Relaxed structures: Au(001) on Mo2C(101) (ζ-Fe2N structure)

The metal film is strained to fit the substrate, and the learned potential PET-MAD placed it. DFT then relaxed the substrate's upper half and the film's two nearest planes, with the rest of the film rigid.

The strained film alone (40 Au atoms), relaxed in r2SCAN+rVV10:
40
Lattice="0 6.0399 0 -14.0395 0 0 0 0 28.3253" pbc="T T F"
Au -2.863 2.244 16.196
Au -2.879 5.257 16.196
Au -0.376 0.712 16.546
Au -11.284 0.744 16.614
Au -5.372 0.743 16.558
Au -8.417 0.776 16.599
Au -11.293 3.775 16.615
Au -8.418 3.785 16.622
Au -5.384 3.765 16.564
Au -0.379 3.787 16.551
Au -12.738 2.266 18.497
Au -7.016 2.251 18.529
Au -12.741 5.287 18.507
Au -7.01 5.278 18.538
Au -9.874 2.26 18.603
Au -1.47 2.25 18.643
Au -9.872 5.286 18.611
Au -4.234 2.257 18.651
Au -4.239 5.276 18.654
Au -1.476 5.275 18.661
Au -11.276 0.746 20.623
Au -8.468 0.746 20.623
Au -5.66 0.746 20.623
Au -2.852 0.746 20.623
Au -0.045 0.746 20.623
Au -11.276 3.766 20.623
Au -8.468 3.766 20.623
Au -5.66 3.766 20.623
Au -2.852 3.766 20.623
Au -0.045 3.766 20.623
Au -12.68 2.256 22.673
Au -9.872 2.256 22.673
Au -7.064 2.256 22.673
Au -4.256 2.256 22.673
Au -1.449 2.256 22.673
Au -12.68 5.276 22.673
Au -9.872 5.276 22.673
Au -7.064 5.276 22.673
Au -4.256 5.276 22.673
Au -1.449 5.276 22.673

The substrate's slab alone (24 C and 48 Mo atoms), relaxed in r2SCAN+rVV10:
72
Lattice="0 6.0399 0 -14.0395 0 0 0 0 28.3253" pbc="T T F"
C -11.748 2.273 5.515
C -4.729 2.273 5.515
Mo -13.114 3.778 5.5
Mo -6.095 3.778 5.5
C -11.745 5.299 5.513
C -4.725 5.299 5.513
C -8.303 0.702 5.687
C -1.283 0.702 5.687
Mo -13.255 0.759 5.655
Mo -6.236 0.759 5.655
Mo -10.371 0.756 6.053
Mo -3.352 0.756 6.053
Mo -10.419 3.776 6.266
Mo -3.399 3.776 6.266
Mo -8.244 2.311 7.119
Mo -1.224 2.311 7.119
Mo -8.212 5.34 7.238
Mo -1.192 5.34 7.238
C -13.79 3.784 7.381
C -6.771 3.784 7.381
Mo -12.329 2.242 7.677
Mo -5.309 2.242 7.677
Mo -12.323 5.309 7.677
Mo -5.303 5.309 7.677
Mo -10.096 0.716 8.804
Mo -3.076 0.716 8.804
Mo -10.127 3.813 8.815
Mo -3.107 3.813 8.815
C -12.168 0.739 9.147
C -5.149 0.739 9.147
C -8.659 2.281 9.147
C -1.639 2.281 9.147
Mo -7.227 0.736 9.407
Mo -0.207 0.736 9.407
Mo -7.194 3.756 9.443
Mo -0.174 3.756 9.443
Mo -12.048 2.297 10.594
Mo -5.028 2.297 10.594
Mo -11.993 5.329 10.619
Mo -4.974 5.329 10.619
C -10.594 3.776 10.936
C -3.574 3.776 10.936
C -7.062 5.282 10.872
C -0.042 5.282 10.872
Mo -9.135 5.294 11.14
Mo -2.115 5.294 11.14
Mo -9.164 2.252 11.163
Mo -2.144 2.252 11.163
Mo -13.944 0.692 12.394
Mo -6.925 0.692 12.394
Mo -13.979 3.797 12.398
Mo -6.96 3.797 12.398
C -8.999 0.715 12.646
C -1.979 0.715 12.646
C -12.528 2.264 12.638
C -5.508 2.264 12.638
Mo -11.059 0.737 12.88
Mo -4.039 0.737 12.88
Mo -11.03 3.712 12.981
Mo -4.011 3.712 12.981
Mo -8.764 2.446 13.834
Mo -1.744 2.446 13.834
Mo -8.945 5.199 14.031
Mo -1.925 5.199 14.031
Mo -12.95 5.332 14.387
C -10.928 5.324 14.413
Mo -5.931 5.332 14.387
C -3.908 5.324 14.413
Mo -13.183 2.263 14.516
Mo -6.163 2.263 14.516
C -7.424 3.877 14.704
C -0.405 3.877 14.704

The strained film alone (40 Au atoms), relaxed in r2SCAN+rVV10:
40
Lattice="0 6.0399 0 -14.0395 0 0 0 0 28.3253" pbc="T T F"
Au -11.652 2.145 16.89
Au -8.844 2.145 16.89
Au -6.036 2.145 16.89
Au -3.229 2.145 16.89
Au -0.421 2.145 16.89
Au -11.652 5.165 16.89
Au -8.844 5.165 16.89
Au -6.036 5.165 16.89
Au -3.229 5.165 16.89
Au -0.421 5.165 16.89
Au -13.054 0.638 18.893
Au -10.247 0.638 18.893
Au -7.439 0.638 18.893
Au -4.631 0.638 18.893
Au -1.823 0.638 18.893
Au -13.055 3.658 18.893
Au -10.247 3.658 18.893
Au -7.439 3.658 18.893
Au -4.631 3.658 18.893
Au -1.823 3.658 18.893
Au -11.646 2.154 20.917
Au -8.838 2.154 20.917
Au -6.03 2.154 20.917
Au -3.222 2.154 20.917
Au -0.414 2.154 20.917
Au -11.646 5.174 20.917
Au -8.838 5.174 20.917
Au -6.03 5.174 20.917
Au -3.222 5.174 20.917
Au -0.414 5.174 20.917
Au -13.05 0.644 22.967
Au -10.242 0.644 22.967
Au -7.434 0.644 22.967
Au -4.626 0.644 22.967
Au -1.818 0.644 22.967
Au -13.05 3.664 22.967
Au -10.242 3.664 22.967
Au -7.434 3.664 22.967
Au -4.626 3.664 22.967
Au -1.818 3.664 22.967
